Relaxed structures: P-31m Ta2N(0001) on F-43m AlSb(111)B

3 cells of Ta2N(0001) on 4 of AlSb(111)B, with [01-10] along [10-1]; the film is strained by −4.7% and −4.7% in the plane and +5.4% along its normal. The learned potential PET-MAD placed the film on the substrate, for up to three pairs of terminations. DFT then relaxed up to 6 Å on each side of the interface, with the rest of the substrate held and the rest of the film rigid, and the same atoms of each slab alone.

The interface (28 Al, 27 N, 28 Sb and 54 Ta atoms), relaxed in r2SCAN+rVV10:
137
Lattice="8.7189 0 0 4.3594 7.5508 0 0 0 53.76" pbc="T T F"
Sb 10.893 6.286 7.124
Al 10.906 4.044 8.819
Al 8.959 7.416 8.82
Al 12.836 7.406 8.809
Sb 2.177 1.254 9.344
Al 6.551 3.777 9.751
Sb 6.549 1.226 10.04
Sb 4.338 5.048 10.042
Sb 8.759 5.053 10.044
Al 2.179 1.258 12.308
Al 6.539 1.267 12.677
Al 4.367 5.029 12.678
Al 8.71 5.029 12.68
Sb 4.359 2.517 13.459
Sb 8.719 2.517 13.459
Sb 6.539 6.292 13.459
Sb 10.899 6.292 13.459
Al 4.359 2.517 16.128
Al 8.719 2.517 16.128
Al 6.539 6.292 16.128
Al 10.899 6.292 16.128
Sb 0 0 17.018
Sb 4.359 0 17.018
Sb 2.18 3.775 17.018
Sb 6.539 3.775 17.018
Al 0 0 19.688
Al 4.359 0 19.688
Al 2.18 3.775 19.688
Al 6.539 3.775 19.688
Sb 2.18 1.258 20.578
Sb 6.539 1.258 20.578
Sb 4.359 5.034 20.578
Sb 8.719 5.034 20.578
Al 2.18 1.258 23.247
Al 6.539 1.258 23.247
Al 4.359 5.034 23.247
Al 8.719 5.034 23.247
Sb 4.359 2.517 24.137
Sb 8.719 2.517 24.137
Sb 6.539 6.292 24.137
Sb 10.899 6.292 24.137
Al 4.385 2.529 26.779
Al 8.697 2.526 26.78
Al 6.556 6.259 26.779
Al 10.91 6.29 26.9
Sb 0.095 0.039 27.678
Sb 4.301 0.043 27.684
Sb 2.182 3.689 27.683
Sb 6.543 3.77 27.79
Al 0.805 0.389 30.336
Al 3.63 0.474 30.336
Al 2.134 2.904 30.337
Sb 6.574 0.828 30.403
Sb 3.98 5.242 30.415
Sb 9.105 5.272 30.412
Al 6.55 3.755 30.524
Ta 3.593 2.123 32.649
Ta 9.421 2.065 32.638
Ta 6.583 7.115 32.626
Ta 10.91 4.616 32.671
Ta 9.444 7.118 32.663
Ta 12.348 7.141 32.668
Ta 6.591 2.143 32.825
Ta 5.11 4.535 32.824
Ta 7.918 4.624 32.824
N 5.068 1.24 33.972
N 9.459 3.767 33.977
N 5.076 6.302 33.966
Ta 0.705 0.421 35.226
Ta 3.619 0.396 35.232
Ta 2.184 2.931 35.234
Ta 6.523 0.407 35.27
Ta 5.076 2.907 35.276
Ta 8.003 2.943 35.274
Ta 6.511 5.449 35.264
Ta 9.443 5.443 35.268
Ta 3.618 5.456 35.262
N 2.168 1.248 36.539
N 7.985 1.25 36.557
N 3.62 3.771 36.558
N 6.528 3.768 36.564
N 7.982 6.284 36.556
N 10.891 6.283 36.564
Ta 3.616 2.087 37.852
Ta 6.542 2.095 37.868
Ta 9.443 2.085 37.856
Ta 5.075 4.597 37.871
Ta 7.976 4.613 37.865
Ta 10.903 4.611 37.87
Ta 6.534 7.13 37.855
Ta 9.436 7.117 37.862
Ta 12.34 7.132 37.863
N 5.068 1.247 39.119
N 9.428 3.764 39.119
N 5.068 6.281 39.119
Ta 0.709 0.405 40.393
Ta 3.617 0.411 40.393
Ta 6.517 0.409 40.394
Ta 2.158 2.926 40.394
Ta 5.068 2.922 40.393
Ta 7.976 2.928 40.393
Ta 3.617 5.445 40.393
Ta 6.517 5.443 40.394
Ta 9.428 5.439 40.393
N 2.161 1.246 41.713
N 7.973 1.245 41.712
N 3.614 3.762 41.712
N 6.52 3.763 41.713
N 7.973 6.279 41.712
N 10.88 6.28 41.713
Ta 3.615 2.086 43.025
Ta 6.52 2.087 43.025
Ta 9.425 2.087 43.023
Ta 5.066 4.604 43.023
Ta 7.975 4.603 43.025
Ta 10.879 4.604 43.025
Ta 6.52 7.121 43.025
Ta 9.425 7.121 43.023
Ta 12.334 7.12 43.025
N 5.07 1.245 44.251
N 9.43 3.762 44.251
N 5.07 6.279 44.251
Ta 0.708 0.415 45.587
Ta 3.602 0.397 45.578
Ta 6.53 0.397 45.583
Ta 2.171 2.914 45.583
Ta 5.067 2.932 45.587
Ta 7.962 2.914 45.578
Ta 3.603 5.431 45.578
Ta 6.53 5.431 45.583
Ta 9.426 5.449 45.587
N 2.161 1.244 46.61
N 7.972 1.248 46.609
N 3.612 3.765 46.609
N 6.521 3.761 46.61
N 7.972 6.282 46.609
N 10.88 6.278 46.61

The strained slab of P-31m Ta2N(0001) alone (27 N and 54 Ta atoms), relaxed in r2SCAN+rVV10:
81
Lattice="8.7189 0 0 4.3594 7.5508 0 0 0 28" pbc="T T F"
Ta 9.476 2.029 7.127
Ta 3.597 2.144 7.127
Ta 6.628 2.139 7.14
Ta 5.116 4.546 7.127
Ta 7.956 4.661 7.127
Ta 10.987 4.656 7.14
Ta 9.476 7.063 7.127
Ta 6.628 7.173 7.14
Ta 12.316 7.178 7.127
N 5.099 1.256 8.319
N 9.458 3.773 8.319
N 5.099 6.29 8.319
Ta 0.729 0.394 9.622
Ta 3.647 0.418 9.604
Ta 6.527 0.42 9.622
Ta 2.167 2.937 9.622
Ta 5.089 2.911 9.622
Ta 8.006 2.934 9.604
Ta 9.448 5.428 9.622
Ta 3.647 5.452 9.604
Ta 6.527 5.454 9.622
N 2.188 1.25 10.908
N 7.998 1.255 10.908
N 3.638 3.772 10.908
N 6.547 3.767 10.908
N 7.998 6.289 10.908
N 10.907 6.284 10.908
Ta 3.635 2.095 12.211
Ta 6.557 2.098 12.212
Ta 9.453 2.086 12.211
Ta 5.093 4.603 12.211
Ta 7.994 4.612 12.211
Ta 10.916 4.615 12.212
Ta 6.557 7.131 12.212
Ta 9.453 7.119 12.211
Ta 12.354 7.129 12.211
N 5.086 1.249 13.467
N 9.446 3.766 13.467
N 5.086 6.283 13.467
Ta 0.727 0.407 14.742
Ta 3.635 0.413 14.742
Ta 6.535 0.411 14.742
Ta 2.176 2.928 14.742
Ta 5.086 2.924 14.742
Ta 7.994 2.93 14.742
Ta 3.635 5.447 14.742
Ta 6.535 5.445 14.742
Ta 9.445 5.441 14.742
N 2.179 1.248 16.062
N 7.991 1.247 16.061
N 3.631 3.764 16.061
N 6.538 3.765 16.062
N 7.991 6.281 16.061
N 10.898 6.282 16.062
Ta 3.633 2.088 17.374
Ta 6.538 2.089 17.374
Ta 9.443 2.089 17.371
Ta 5.084 4.606 17.371
Ta 7.992 4.605 17.374
Ta 10.897 4.606 17.374
Ta 6.538 7.123 17.374
Ta 9.443 7.123 17.371
Ta 12.352 7.122 17.374
N 5.088 1.247 18.6
N 9.447 3.764 18.6
N 5.088 6.281 18.6
Ta 0.725 0.417 19.936
Ta 3.62 0.399 19.927
Ta 6.548 0.399 19.931
Ta 2.189 2.916 19.931
Ta 5.085 2.934 19.936
Ta 7.98 2.916 19.927
Ta 3.62 5.433 19.927
Ta 6.548 5.433 19.931
Ta 9.444 5.451 19.936
N 2.179 1.246 20.959
N 7.99 1.25 20.958
N 3.63 3.767 20.958
N 6.539 3.763 20.959
N 7.99 6.284 20.958
N 10.898 6.28 20.959

The interface (28 Al, 27 N, 28 Sb and 54 Ta atoms), relaxed in r2SCAN+rVV10:
137
Lattice="8.7189 0 0 4.3594 7.5508 0 0 0 53.76" pbc="T T F"
Sb 10.893 6.286 7.018
Al 10.906 4.044 8.713
Al 8.959 7.416 8.714
Al 12.836 7.406 8.704
Sb 2.177 1.254 9.238
Al 6.551 3.777 9.645
Sb 6.549 1.226 9.934
Sb 4.338 5.048 9.936
Sb 8.759 5.053 9.938
Al 2.179 1.258 12.203
Al 6.539 1.267 12.571
Al 4.367 5.029 12.573
Al 8.71 5.029 12.575
Sb 4.359 2.517 13.353
Sb 8.719 2.517 13.353
Sb 6.539 6.292 13.353
Sb 10.899 6.292 13.353
Al 4.359 2.517 16.023
Al 8.719 2.517 16.023
Al 6.539 6.292 16.023
Al 10.899 6.292 16.023
Sb 0 0 16.913
Sb 4.359 0 16.913
Sb 2.18 3.775 16.913
Sb 6.539 3.775 16.913
Al 0 0 19.582
Al 4.359 0 19.582
Al 2.18 3.775 19.582
Al 6.539 3.775 19.582
Sb 2.18 1.258 20.472
Sb 6.539 1.258 20.472
Sb 4.359 5.034 20.472
Sb 8.719 5.034 20.472
Al 2.18 1.258 23.142
Al 6.539 1.258 23.142
Al 4.359 5.034 23.142
Al 8.719 5.034 23.142
Sb 4.359 2.517 24.032
Sb 8.719 2.517 24.032
Sb 6.539 6.292 24.032
Sb 10.899 6.292 24.032
Al 8.804 2.42 26.642
Al 4.484 2.477 26.709
Al 6.464 6.458 26.662
Al 10.841 6.185 26.827
Sb 6.721 3.911 27.318
Sb 4.273 0.01 27.727
Sb 2.252 3.552 27.651
Sb 8.63 0.002 27.756
Al 6.89 4.245 29.9
Al 1.683 2.68 30.311
Al 3.772 0.504 30.431
Sb 6.246 1.797 30.44
Sb 4.439 5.051 30.42
Sb 10.155 5.368 30.436
Al 8.721 0.437 30.532
N 3.165 2.107 31.309
N 7.634 4.745 31.5
N 11.864 7.241 31.859
Ta 1.726 1.305 32.726
Ta 3.223 3.82 32.675
Ta 6.122 3.873 32.686
Ta 7.6 6.381 32.716
Ta 4.558 1.391 32.831
Ta 9.051 3.863 32.803
Ta 4.697 6.435 32.913
Ta 7.469 1.369 33.01
Ta 10.485 6.368 32.987
N 4.669 4.641 34.035
N 9.047 2.19 34.108
N 8.961 7.215 34.129
Ta 1.777 3.018 35.34
Ta 4.667 2.989 35.315
Ta 3.221 5.5 35.335
Ta 6.122 5.493 35.341
Ta 0.294 0.496 35.368
Ta 3.17 0.481 35.366
Ta 6.091 0.473 35.394
Ta 7.566 3.014 35.383
Ta 8.992 5.51 35.378
N 3.209 2.165 36.66
N 6.105 2.165 36.672
N 7.553 4.675 36.686
N 10.469 4.677 36.665
N 6.096 7.177 36.669
N 11.924 7.179 36.659
Ta 1.738 1.318 37.969
Ta 4.65 1.307 37.967
Ta 7.562 1.317 37.969
Ta 3.202 3.834 37.969
Ta 6.098 3.835 37.969
Ta 9.009 3.824 37.967
Ta 4.65 6.341 37.967
Ta 7.562 6.351 37.969
Ta 10.457 6.352 37.969
N 9.01 2.154 39.246
N 4.65 4.67 39.246
N 9.01 7.187 39.246
Ta 0.291 0.478 40.52
Ta 3.199 0.473 40.52
Ta 6.1 0.474 40.521
Ta 1.74 2.991 40.521
Ta 4.65 2.995 40.52
Ta 7.559 2.99 40.52
Ta 3.199 5.507 40.52
Ta 6.1 5.508 40.521
Ta 9.01 5.512 40.52
N 3.196 2.155 41.835
N 6.103 2.155 41.834
N 7.555 4.671 41.835
N 10.463 4.672 41.834
N 6.103 7.189 41.834
N 11.915 7.188 41.835
Ta 4.649 1.31 43.148
Ta 9.008 3.827 43.148
Ta 4.649 6.344 43.148
Ta 1.739 1.316 43.154
Ta 7.561 1.316 43.151
Ta 3.202 3.833 43.151
Ta 6.099 3.833 43.154
Ta 7.561 6.35 43.151
Ta 10.458 6.35 43.154
N 9.009 2.156 44.394
N 4.649 4.673 44.394
N 9.009 7.19 44.394
Ta 0.288 0.472 45.717
Ta 3.187 0.491 45.704
Ta 6.109 0.487 45.707
Ta 1.75 3.004 45.707
Ta 4.648 2.989 45.717
Ta 7.546 3.008 45.704
Ta 6.109 5.521 45.707
Ta 9.007 5.506 45.717
Ta 11.906 5.525 45.704
N 6.107 2.16 46.745
N 10.467 4.677 46.745
N 6.107 7.194 46.745

The strained slab of P-31m Ta2N(0001) alone (27 N and 54 Ta atoms), relaxed in r2SCAN+rVV10:
81
Lattice="8.7189 0 0 4.3594 7.5508 0 0 0 28" pbc="T T F"
N 3.307 1.928 6.533
N 7.666 4.445 6.533
N 12.025 6.962 6.533
Ta 1.899 1.038 7.615
Ta 4.767 1.103 7.615
Ta 7.652 1.06 7.608
Ta 3.293 3.577 7.608
Ta 6.259 3.555 7.615
Ta 9.127 3.62 7.615
Ta 4.767 6.137 7.615
Ta 7.652 6.094 7.608
Ta 10.618 6.072 7.615
N 9.139 1.917 8.883
N 4.78 4.434 8.883
N 9.139 6.951 8.883
Ta 0.417 0.246 10.121
Ta 3.332 0.246 10.119
Ta 6.238 0.244 10.11
Ta 1.878 2.761 10.11
Ta 4.777 2.763 10.121
Ta 7.691 2.763 10.119
Ta 3.332 5.28 10.119
Ta 6.238 5.278 10.11
Ta 9.136 5.28 10.121
N 3.322 1.919 11.421
N 6.231 1.918 11.424
N 7.682 4.436 11.421
N 10.591 4.435 11.424
N 6.231 6.952 11.424
N 12.041 6.953 11.421
Ta 1.863 1.081 12.723
Ta 4.774 1.07 12.721
Ta 7.686 1.081 12.723
Ta 3.327 3.597 12.723
Ta 6.222 3.598 12.723
Ta 9.134 3.587 12.721
Ta 4.774 6.104 12.721
Ta 7.686 6.114 12.723
Ta 10.582 6.115 12.723
N 9.134 1.917 14.001
N 4.775 4.434 14.001
N 9.134 6.951 14.001
Ta 0.415 0.242 15.275
Ta 3.324 0.236 15.275
Ta 6.224 0.238 15.276
Ta 1.865 2.755 15.276
Ta 4.775 2.759 15.275
Ta 7.683 2.753 15.275
Ta 3.324 5.27 15.275
Ta 6.224 5.272 15.276
Ta 9.134 5.276 15.275
N 3.32 1.918 16.589
N 6.228 1.919 16.588
N 7.68 4.435 16.589
N 10.587 4.436 16.588
N 6.228 6.952 16.588
N 12.039 6.952 16.589
Ta 1.864 1.08 17.908
Ta 4.773 1.073 17.903
Ta 7.686 1.079 17.905
Ta 3.326 3.596 17.905
Ta 6.223 3.596 17.908
Ta 9.133 3.59 17.903
Ta 4.773 6.107 17.903
Ta 7.686 6.113 17.905
Ta 10.583 6.113 17.908
N 9.133 1.919 19.149
N 4.774 4.436 19.149
N 9.133 6.953 19.149
Ta 0.413 0.235 20.471
Ta 6.233 0.25 20.461
Ta 3.312 0.254 20.458
Ta 1.874 2.767 20.461
Ta 4.772 2.752 20.471
Ta 7.671 2.771 20.458
Ta 3.312 5.288 20.458
Ta 6.233 5.284 20.461
Ta 9.132 5.269 20.471
N 6.232 1.923 21.5
N 10.591 4.44 21.5
N 6.232 6.957 21.5

The interface (28 Al, 27 N, 28 Sb and 54 Ta atoms), relaxed in r2SCAN+rVV10:
137
Lattice="8.7189 0 0 4.3594 7.5508 0 0 0 53.76" pbc="T T F"
Sb 10.893 6.286 7.396
Al 10.906 4.044 9.091
Al 8.959 7.416 9.091
Al 12.836 7.406 9.081
Sb 2.177 1.254 9.616
Al 6.551 3.777 10.022
Sb 6.549 1.226 10.312
Sb 4.338 5.048 10.313
Sb 8.759 5.053 10.316
Al 2.179 1.258 12.58
Al 6.539 1.267 12.949
Al 4.367 5.029 12.95
Al 8.71 5.029 12.952
Sb 4.359 2.517 13.731
Sb 8.719 2.517 13.731
Sb 6.539 6.292 13.731
Sb 10.899 6.292 13.731
Al 4.359 2.517 16.4
Al 8.719 2.517 16.4
Al 6.539 6.292 16.4
Al 10.899 6.292 16.4
Sb 0 0 17.29
Sb 4.359 0 17.29
Sb 2.18 3.775 17.29
Sb 6.539 3.775 17.29
Al 0 0 19.96
Al 4.359 0 19.96
Al 2.18 3.775 19.96
Al 6.539 3.775 19.96
Sb 2.18 1.258 20.849
Sb 6.539 1.258 20.849
Sb 4.359 5.034 20.849
Sb 8.719 5.034 20.849
Al 2.18 1.258 23.519
Al 6.539 1.258 23.519
Al 4.359 5.034 23.519
Al 8.719 5.034 23.519
Sb 4.359 2.517 24.409
Sb 8.719 2.517 24.409
Sb 6.539 6.292 24.409
Sb 10.899 6.292 24.409
Al 4.404 2.416 27.034
Al 8.578 2.439 27.116
Al 6.607 6.343 27.078
Al 10.959 6.331 27.08
Sb 2.158 3.714 27.64
Sb 6.433 3.835 27.936
Sb 4.437 7.504 28.108
Sb 8.809 7.529 28.131
Sb 2.665 4.338 30.355
Al 5.419 3.876 30.565
Sb 6.843 1.58 30.902
Al 4.566 7.468 30.935
Al 4.676 0.019 30.98
Sb 6.821 6.153 31.028
Al 9.306 2.849 31.119
N 0.983 1.328 32.163
N 4.003 1.27 32.327
N 8.363 3.836 32.403
N 5.349 3.866 32.445
N 3.959 6.382 32.391
N 9.734 6.439 32.395
Ta 2.511 2.145 33.407
Ta 6.889 4.673 33.527
Ta 9.773 4.725 33.534
Ta 5.397 2.181 33.581
Ta 8.297 2.154 33.64
Ta 3.952 4.725 33.596
Ta 11.224 7.183 33.554
Ta 5.431 7.275 33.579
Ta 8.306 7.228 33.658
N 2.479 3.793 34.821
N 6.839 1.288 34.891
N 6.836 6.324 34.872
Ta 3.925 2.932 36.049
Ta 9.738 2.94 36.045
Ta 2.469 0.437 36.131
Ta 5.381 0.426 36.093
Ta 8.287 0.418 36.109
Ta 6.827 2.964 36.115
Ta 5.365 5.46 36.07
Ta 8.294 5.452 36.088
Ta 11.186 5.471 36.092
N 1.017 1.285 37.402
N 3.935 1.282 37.4
N 5.364 3.792 37.392
N 8.304 3.787 37.397
N 3.931 6.296 37.403
N 9.739 6.303 37.401
Ta 2.476 2.118 38.699
Ta 5.388 2.108 38.701
Ta 8.284 2.107 38.701
Ta 3.924 4.624 38.701
Ta 6.836 4.635 38.699
Ta 9.748 4.625 38.701
Ta 5.388 7.142 38.701
Ta 8.284 7.141 38.701
Ta 11.195 7.152 38.699
N 6.836 1.272 39.978
N 2.477 3.788 39.978
N 6.836 6.305 39.978
Ta 2.477 0.43 41.252
Ta 5.385 0.435 41.252
Ta 8.285 0.434 41.253
Ta 6.836 2.946 41.252
Ta 3.926 2.951 41.253
Ta 9.744 2.952 41.252
Ta 5.385 5.469 41.252
Ta 8.285 5.468 41.253
Ta 11.195 5.463 41.252
N 1.022 1.27 42.568
N 3.929 1.27 42.569
N 5.382 3.787 42.568
N 8.289 3.787 42.569
N 3.929 6.304 42.569
N 9.741 6.304 42.568
Ta 2.475 2.13 43.874
Ta 5.398 2.102 43.876
Ta 8.274 2.102 43.878
Ta 3.914 4.619 43.878
Ta 6.834 4.647 43.874
Ta 9.757 4.618 43.876
Ta 5.398 7.135 43.876
Ta 8.274 7.136 43.878
Ta 11.194 7.164 43.874
N 6.836 1.27 45.145
N 2.477 3.787 45.145
N 6.836 6.304 45.145
Ta 2.473 0.44 46.403
Ta 5.374 0.426 46.403
Ta 8.294 0.422 46.404
Ta 3.935 2.939 46.404
Ta 9.734 2.943 46.403
Ta 6.832 2.957 46.403
Ta 5.374 5.46 46.403
Ta 8.294 5.456 46.404
Ta 11.192 5.474 46.403

The strained slab of P-31m Ta2N(0001) alone (27 N and 54 Ta atoms), relaxed in r2SCAN+rVV10:
81
Lattice="8.7189 0 0 4.3594 7.5508 0 0 0 28" pbc="T T F"
N 1.02 1.28 7.106
N 3.926 1.28 7.106
N 5.379 3.797 7.106
N 8.286 3.797 7.106
N 3.926 6.314 7.106
N 9.739 6.314 7.106
Ta 2.472 2.1 8.114
Ta 5.362 2.128 8.114
Ta 8.299 2.127 8.105
Ta 3.939 4.644 8.105
Ta 6.832 4.617 8.114
Ta 9.722 4.645 8.114
Ta 11.191 7.134 8.114
Ta 5.362 7.162 8.114
Ta 8.299 7.161 8.105
N 6.83 1.279 9.422
N 2.47 3.796 9.422
N 6.83 6.313 9.422
Ta 5.357 0.428 10.629
Ta 8.293 0.432 10.633
Ta 2.469 0.452 10.633
Ta 3.933 2.949 10.633
Ta 9.716 2.945 10.629
Ta 6.828 2.969 10.633
Ta 5.357 5.462 10.629
Ta 8.293 5.466 10.633
Ta 11.188 5.486 10.633
N 1.02 1.279 11.952
N 3.925 1.281 11.952
N 5.379 3.796 11.952
N 8.285 3.798 11.952
N 3.925 6.314 11.952
N 9.738 6.313 11.952
Ta 2.475 2.128 13.255
Ta 5.388 2.118 13.257
Ta 8.283 2.117 13.257
Ta 3.923 4.634 13.257
Ta 6.835 4.645 13.255
Ta 9.747 4.635 13.257
Ta 5.388 7.152 13.257
Ta 8.283 7.151 13.257
Ta 11.194 7.162 13.255
N 6.835 1.281 14.534
N 2.476 3.798 14.534
N 6.835 6.315 14.534
Ta 2.476 0.44 15.809
Ta 5.384 0.445 15.809
Ta 8.284 0.444 15.809
Ta 3.925 2.961 15.809
Ta 6.835 2.956 15.809
Ta 9.743 2.962 15.809
Ta 5.384 5.479 15.809
Ta 8.284 5.477 15.809
Ta 11.195 5.473 15.809
N 1.022 1.28 17.124
N 3.928 1.28 17.125
N 5.381 3.797 17.124
N 8.288 3.797 17.125
N 3.928 6.314 17.125
N 9.741 6.314 17.124
Ta 2.474 2.14 18.43
Ta 5.397 2.111 18.432
Ta 8.273 2.112 18.434
Ta 3.914 4.629 18.434
Ta 9.756 4.628 18.432
Ta 6.833 4.657 18.43
Ta 5.397 7.145 18.432
Ta 8.273 7.146 18.434
Ta 11.193 7.174 18.43
N 6.836 1.28 19.701
N 2.476 3.797 19.701
N 6.836 6.314 19.701
Ta 2.472 0.45 20.959
Ta 5.373 0.436 20.959
Ta 8.294 0.432 20.96
Ta 3.934 2.949 20.96
Ta 6.831 2.967 20.959
Ta 9.733 2.953 20.959
Ta 5.373 5.47 20.959
Ta 8.294 5.466 20.96
Ta 11.191 5.484 20.959
